Relaxed structures from a DFT study of an adlayer of CN on Rh(211)

They can include metastable forms and reference structures, such as a clean host or a free molecule. Learned potentials proposed many of the starting structures, and made any amorphous part.

A slab (C12N12Rh72), relaxed in rev-vdW-DF2 with the first 36 atoms held:
96
Lattice="10.4379 0 0 -2.0876 10.227 0 0 0 25" pbc="T T F"
Rh 9.394 0.852 6
Rh 7.307 2.557 6
Rh 5.219 4.261 6
Rh 3.131 5.966 6
Rh 1.044 7.67 6
Rh -1.044 9.375 6
Rh 3.479 0 6.778
Rh 1.392 1.704 6.778
Rh -0.696 3.409 6.778
Rh 7.654 5.114 6.778
Rh 5.567 6.818 6.778
Rh 3.479 8.523 6.778
Rh 5.915 0.852 7.556
Rh 3.827 2.557 7.556
Rh 1.74 4.261 7.556
Rh -0.348 5.966 7.556
Rh 8.002 7.67 7.556
Rh 5.915 9.375 7.556
Rh 0 0 8.334
Rh 8.35 1.704 8.334
Rh 6.263 3.409 8.334
Rh 4.175 5.114 8.334
Rh 2.088 6.818 8.334
Rh 0 8.523 8.334
Rh 2.436 0.852 9.112
Rh 0.348 2.557 9.112
Rh 8.698 4.261 9.112
Rh 6.611 5.966 9.112
Rh 4.523 7.67 9.112
Rh 2.436 9.375 9.112
Rh 6.959 0 9.89
Rh 4.871 1.704 9.89
Rh 2.783 3.409 9.89
Rh 0.696 5.114 9.89
Rh -1.392 6.818 9.89
Rh 6.959 8.523 9.89
Rh 9.397 0.846 10.604
Rh 7.308 2.556 10.601
Rh 5.218 4.263 10.601
Rh 3.125 5.968 10.604
Rh 1.042 7.674 10.601
Rh -1.04 9.374 10.601
Rh 3.489 0.012 11.437
Rh 1.392 1.704 11.447
Rh -0.692 3.41 11.442
Rh 7.66 5.12 11.435
Rh 5.567 6.822 11.442
Rh 3.479 8.523 11.448
Rh 5.897 0.831 12.201
Rh 3.81 2.535 12.201
Rh 1.716 4.237 12.198
Rh -0.368 5.951 12.205
Rh 7.991 7.647 12.205
Rh 5.895 9.347 12.198
Rh 0.023 8.551 12.95
Rh 8.353 1.702 12.958
Rh 6.272 3.421 12.951
Rh 4.171 5.115 12.958
Rh 2.081 6.827 12.965
Rh -2.078 10.223 12.965
Rh 8.692 4.294 13.929
Rh 6.643 5.967 13.929
Rh 2.433 0.853 14.028
Rh 0.339 2.556 14.013
Rh 4.524 7.662 14.013
Rh 2.436 9.372 14.028
C 9.531 1 14.46
C 7.46 2.769 14.461
C 5.395 4.454 14.461
C 3.249 6.13 14.46
C 1.146 7.827 14.476
C -0.911 9.507 14.476
Rh 7.071 0.141 14.726
Rh 4.989 1.849 14.735
Rh 2.899 3.547 14.726
Rh 0.749 5.214 14.744
Rh 7.046 8.595 14.745
Rh -1.375 6.839 14.783
N 8.975 0.292 15.387
N 6.902 2.062 15.39
N 4.813 3.766 15.389
N 2.666 5.443 15.387
N 0.611 7.131 15.406
N -1.486 8.843 15.406
C 3.727 0.304 15.572
C 1.645 2.015 15.562
C -0.6 3.736 15.552
C 5.867 6.978 15.552
C 3.733 8.834 15.561
C 8.608 6.28 16.585
N 1.776 2.236 16.736
N -0.675 3.583 16.737
N 5.733 6.873 16.738
N 3.925 9.009 16.735
N 3.795 0.388 16.769
N 8.366 5.982 17.692

A slab (C13N13Rh72), relaxed in rev-vdW-DF2 with the first 36 atoms held:
98
Lattice="10.4379 0 0 -2.0876 10.227 0 0 0 25" pbc="T T F"
Rh 9.394 0.852 6
Rh 7.307 2.557 6
Rh 5.219 4.261 6
Rh 3.131 5.966 6
Rh 1.044 7.67 6
Rh -1.044 9.375 6
Rh 3.479 0 6.778
Rh 1.392 1.704 6.778
Rh -0.696 3.409 6.778
Rh 7.654 5.114 6.778
Rh 5.567 6.818 6.778
Rh 3.479 8.523 6.778
Rh 5.915 0.852 7.556
Rh 3.827 2.557 7.556
Rh 1.74 4.261 7.556
Rh -0.348 5.966 7.556
Rh 8.002 7.67 7.556
Rh 5.915 9.375 7.556
Rh 0 0 8.334
Rh 8.35 1.704 8.334
Rh 6.263 3.409 8.334
Rh 4.175 5.114 8.334
Rh 2.088 6.818 8.334
Rh 0 8.523 8.334
Rh 2.436 0.852 9.112
Rh 0.348 2.557 9.112
Rh 8.698 4.261 9.112
Rh 6.611 5.966 9.112
Rh 4.523 7.67 9.112
Rh 2.436 9.375 9.112
Rh 6.959 0 9.89
Rh 4.871 1.704 9.89
Rh 2.783 3.409 9.89
Rh 0.696 5.114 9.89
Rh -1.392 6.818 9.89
Rh 6.959 8.523 9.89
Rh 9.409 0.846 10.584
Rh 7.293 2.55 10.602
Rh 5.198 4.266 10.616
Rh 3.118 5.979 10.607
Rh 1.04 7.666 10.646
Rh -1.03 9.354 10.604
Rh 3.483 0.031 11.423
Rh 1.386 1.72 11.435
Rh 9.726 3.412 11.442
Rh 5.559 6.81 11.446
Rh 3.488 8.534 11.419
Rh 7.649 5.108 11.452
Rh 5.903 0.827 12.192
Rh 3.792 2.547 12.202
Rh 1.695 4.257 12.186
Rh -0.381 5.968 12.219
Rh 7.996 7.648 12.244
Rh 5.92 9.333 12.221
Rh 8.345 1.672 12.937
Rh -0.014 8.521 12.903
Rh -2.059 10.171 12.897
Rh 6.218 3.393 12.967
Rh 4.09 5.09 12.998
Rh 2.036 6.851 12.972
Rh 2.482 0.937 13.817
Rh 0.368 2.487 13.833
Rh 4.461 7.749 13.817
Rh 2.485 9.47 13.881
Rh 8.632 4.243 13.956
Rh 6.532 5.963 13.965
C 9.654 0.94 14.409
C 7.458 2.701 14.432
C 5.307 4.436 14.461
Rh 0.66 5.102 14.611
C 2.708 5.613 14.593
Rh 7.071 8.543 14.648
Rh 7.087 0.091 14.737
Rh 4.991 1.846 14.834
N 0.606 9.325 14.77
N 2.944 6.846 14.874
Rh 2.824 3.582 14.992
C -0.245 8.497 15.083
N 9.031 0.228 15.274
N 6.922 2.014 15.39
N 4.837 3.748 15.448
C 7.797 5.317 15.486
C 5.703 7.11 15.483
C -0.377 3.609 15.563
Rh -1.328 7.16 15.735
C 3.134 9.962 15.743
C 2.269 1.794 15.806
C 0.472 6.058 16.294
N 9.803 3.025 16.57
N 5.235 7.155 16.58
N 1.915 1.068 16.673
N 7.918 5.508 16.669
C 2.615 4.098 16.875
C 8.167 8.352 16.943
N 3.125 9.91 16.932
N 0.305 6.643 17.321
N 7.616 9.022 17.733
N 2.541 4.43 17.991

A slab (C13N13Rh72), relaxed in rev-vdW-DF2 with the first 36 atoms held:
98
Lattice="10.4379 0 0 -2.0876 10.227 0 0 0 25" pbc="T T F"
Rh 9.394 0.852 6
Rh 7.307 2.557 6
Rh 5.219 4.261 6
Rh 3.131 5.966 6
Rh 1.044 7.67 6
Rh -1.044 9.375 6
Rh 3.479 0 6.778
Rh 1.392 1.704 6.778
Rh -0.696 3.409 6.778
Rh 7.654 5.114 6.778
Rh 5.567 6.818 6.778
Rh 3.479 8.523 6.778
Rh 5.915 0.852 7.556
Rh 3.827 2.557 7.556
Rh 1.74 4.261 7.556
Rh -0.348 5.966 7.556
Rh 8.002 7.67 7.556
Rh 5.915 9.375 7.556
Rh 0 0 8.334
Rh 8.35 1.704 8.334
Rh 6.263 3.409 8.334
Rh 4.175 5.114 8.334
Rh 2.088 6.818 8.334
Rh 0 8.523 8.334
Rh 2.436 0.852 9.112
Rh 0.348 2.557 9.112
Rh 8.698 4.261 9.112
Rh 6.611 5.966 9.112
Rh 4.523 7.67 9.112
Rh 2.436 9.375 9.112
Rh 6.959 0 9.89
Rh 4.871 1.704 9.89
Rh 2.783 3.409 9.89
Rh 0.696 5.114 9.89
Rh -1.392 6.818 9.89
Rh 6.959 8.523 9.89
Rh 9.415 0.837 10.602
Rh 7.311 2.544 10.595
Rh 5.191 4.261 10.628
Rh 3.118 5.98 10.596
Rh 1.048 7.674 10.623
Rh -1.06 9.384 10.64
Rh 1.399 1.703 11.439
Rh -0.697 3.413 11.438
Rh 7.647 5.104 11.444
Rh 5.572 6.815 11.433
Rh 3.477 8.533 11.433
Rh 1.387 10.21 11.437
Rh 5.878 0.811 12.219
Rh 3.801 2.551 12.181
Rh 1.713 4.237 12.212
Rh -0.354 5.959 12.212
Rh 8.003 7.636 12.216
Rh 5.901 9.336 12.215
Rh 8.354 1.688 12.881
Rh 4.131 5.102 12.922
Rh 2.059 6.837 12.945
Rh -0.008 8.513 12.923
Rh 6.23 3.376 12.959
Rh -2.049 10.209 12.986
Rh 2.535 0.97 13.779
Rh 8.699 4.187 13.83
Rh 4.474 7.704 13.823
Rh 0.385 2.492 13.901
Rh 6.558 5.887 13.969
Rh 2.411 9.408 14.051
C 7.511 2.684 14.439
C 5.293 4.378 14.461
Rh 0.74 5.061 14.529
N 3.13 6.331 14.586
Rh 6.991 8.465 14.578
Rh 7.228 0.128 14.671
Rh 5 1.782 14.692
C 9.199 0.209 14.851
N -0.124 0.798 14.932
Rh -1.234 6.872 14.858
C 0.219 8.264 14.883
C 2.614 5.365 15.201
N 6.946 2.018 15.383
N 4.706 3.693 15.355
C 5.732 7.083 15.532
C 7.955 5.251 15.554
N 1.07 8.768 15.591
C 3.044 1.292 15.652
C 0.604 3.288 15.743
C 3.477 9.447 15.698
Rh 2.87 3.673 16.063
C 8.365 8.098 16.2
C -0.007 6.197 16.293
N 7.745 4.735 16.607
N 5.297 6.857 16.618
N 4.03 9.525 16.75
N 3.231 1.5 16.817
N 0.8 3.181 16.923
N 8.15 8.713 17.187
N 0.486 6.138 17.361
C 3.32 4.445 17.776
N 3.616 4.879 18.819

A slab (C13N13Rh72), relaxed in rev-vdW-DF2 with the first 36 atoms held:
98
Lattice="10.4379 0 0 -2.0876 10.227 0 0 0 25" pbc="T T F"
Rh 9.394 0.852 6
Rh 7.307 2.557 6
Rh 5.219 4.261 6
Rh 3.131 5.966 6
Rh 1.044 7.67 6
Rh -1.044 9.375 6
Rh 3.479 0 6.778
Rh 1.392 1.704 6.778
Rh -0.696 3.409 6.778
Rh 7.654 5.114 6.778
Rh 5.567 6.818 6.778
Rh 3.479 8.523 6.778
Rh 5.915 0.852 7.556
Rh 3.827 2.557 7.556
Rh 1.74 4.261 7.556
Rh -0.348 5.966 7.556
Rh 8.002 7.67 7.556
Rh 5.915 9.375 7.556
Rh 0 0 8.334
Rh 8.35 1.704 8.334
Rh 6.263 3.409 8.334
Rh 4.175 5.114 8.334
Rh 2.088 6.818 8.334
Rh 0 8.523 8.334
Rh 2.436 0.852 9.112
Rh 0.348 2.557 9.112
Rh 8.698 4.261 9.112
Rh 6.611 5.966 9.112
Rh 4.523 7.67 9.112
Rh 2.436 9.375 9.112
Rh 6.959 0 9.89
Rh 4.871 1.704 9.89
Rh 2.783 3.409 9.89
Rh 0.696 5.114 9.89
Rh -1.392 6.818 9.89
Rh 6.959 8.523 9.89
Rh 9.406 0.836 10.6
Rh 7.306 2.542 10.605
Rh 5.202 4.279 10.621
Rh 3.114 5.985 10.617
Rh 1.048 7.672 10.63
Rh -1.048 9.37 10.678
Rh 1.397 1.701 11.418
Rh 9.743 3.396 11.427
Rh 7.657 5.106 11.448
Rh 5.58 6.816 11.43
Rh 3.491 8.521 11.417
Rh 1.397 10.223 11.424
Rh 5.872 0.797 12.219
Rh 3.816 2.542 12.204
Rh 1.72 4.238 12.18
Rh -0.389 5.965 12.189
Rh 8.003 7.633 12.245
Rh 5.927 9.321 12.218
Rh 8.328 1.659 12.909
Rh 6.241 3.386 12.942
Rh 4.178 5.106 12.937
Rh 2.043 6.885 12.97
Rh -0.049 8.53 12.954
Rh -2.035 10.197 12.991
Rh 2.496 0.889 13.744
Rh 0.446 2.55 13.795
Rh 4.605 7.749 13.829
Rh 8.687 4.198 13.867
Rh 2.43 9.43 13.938
Rh 6.666 5.913 14.071
C 7.473 2.73 14.438
C 5.358 4.437 14.459
Rh 0.694 5.131 14.52
N 3.356 6.322 14.521
C 9.052 0.371 14.645
N 1.041 7.909 14.618
Rh 4.965 1.824 14.737
Rh 6.995 8.535 14.666
Rh 7.073 0.083 14.778
N 10.025 1.128 14.879
Rh 2.795 3.409 14.857
C 2.619 5.358 14.867
C 0.371 7.029 15.219
N 6.945 2.019 15.37
N 4.777 3.743 15.377
C 2.168 0.343 15.565
C 9.53 4.164 15.655
C 5.206 8.287 15.782
C 2.867 10.117 15.758
C 6.999 5.817 15.963
Rh -1.142 6.43 16.291
C 8.518 8.151 16.369
N 7.852 9.107 16.625
C 2.302 3.099 16.704
N -0.036 10.159 16.659
N -0.687 4.163 16.834
N 4.995 0.177 16.914
N 4.872 7.972 16.878
N 7.284 5.734 17.113
N 2.045 2.989 17.841
C -0.2 6.858 17.93
N 0.412 7.099 18.894

A slab (C13N13Rh72), relaxed in rev-vdW-DF2 with the first 36 atoms held:
98
Lattice="10.4379 0 0 -2.0876 10.227 0 0 0 25" pbc="T T F"
Rh 9.394 0.852 6
Rh 7.307 2.557 6
Rh 5.219 4.261 6
Rh 3.131 5.966 6
Rh 1.044 7.67 6
Rh -1.044 9.375 6
Rh 3.479 0 6.778
Rh 1.392 1.704 6.778
Rh -0.696 3.409 6.778
Rh 7.654 5.114 6.778
Rh 5.567 6.818 6.778
Rh 3.479 8.523 6.778
Rh 5.915 0.852 7.556
Rh 3.827 2.557 7.556
Rh 1.74 4.261 7.556
Rh -0.348 5.966 7.556
Rh 8.002 7.67 7.556
Rh 5.915 9.375 7.556
Rh 0 0 8.334
Rh 8.35 1.704 8.334
Rh 6.263 3.409 8.334
Rh 4.175 5.114 8.334
Rh 2.088 6.818 8.334
Rh 0 8.523 8.334
Rh 2.436 0.852 9.112
Rh 0.348 2.557 9.112
Rh 8.698 4.261 9.112
Rh 6.611 5.966 9.112
Rh 4.523 7.67 9.112
Rh 2.436 9.375 9.112
Rh 6.959 0 9.89
Rh 4.871 1.704 9.89
Rh 2.783 3.409 9.89
Rh 0.696 5.114 9.89
Rh -1.392 6.818 9.89
Rh 6.959 8.523 9.89
Rh 9.415 0.849 10.595
Rh 7.298 2.546 10.604
Rh 5.194 4.269 10.632
Rh 3.114 5.979 10.596
Rh 1.037 7.671 10.633
Rh -1.026 9.362 10.605
Rh 3.481 0.015 11.426
Rh 7.649 5.112 11.433
Rh 5.565 6.826 11.42
Rh 3.477 8.536 11.429
Rh 1.395 1.717 11.451
Rh 9.729 3.414 11.459
Rh 5.894 0.836 12.201
Rh 3.788 2.551 12.212
Rh 1.714 4.256 12.202
Rh -0.371 5.955 12.234
Rh 8.005 7.654 12.232
Rh 5.91 9.337 12.216
Rh 8.346 1.661 12.945
Rh 4.121 5.099 12.941
Rh -0.006 8.504 12.896
Rh -2.047 10.184 12.904
Rh 6.234 3.399 12.968
Rh 2.031 6.841 12.967
Rh 4.521 7.74 13.817
Rh 0.346 2.518 13.907
Rh 8.645 4.249 13.927
Rh 6.566 5.95 13.877
Rh 2.466 9.443 13.896
Rh 2.499 1.036 13.975
C 9.674 0.947 14.455
C 7.484 2.699 14.457
C 5.345 4.431 14.472
N 3.207 6.308 14.506
Rh 0.695 5.186 14.597
Rh 7.058 8.516 14.6
Rh 7.107 0.079 14.727
Rh 5.002 1.843 14.736
N 0.558 9.362 14.744
C -0.378 8.601 15.03
C 2.63 5.347 15.101
N 9.074 0.192 15.299
N 6.915 2.001 15.387
N 4.794 3.77 15.409
C 5.846 7.037 15.485
C 0.601 3.153 15.727
C 8.257 5.032 15.655
C 3.329 9.314 15.666
C 3.106 1.469 15.805
Rh -1.377 7.249 15.763
Rh 2.939 3.739 16.071
C 0.522 6.304 16.191
N 5.481 6.96 16.618
N 8.107 5.444 16.762
N 3.662 9.298 16.807
N 0.835 3.402 16.876
N 3.29 1.527 16.987
C 8.322 8.411 17.124
N 0.522 6.89 17.228
C 3.26 4.742 17.692
N 7.913 9.146 17.937
N 3.442 5.342 18.677
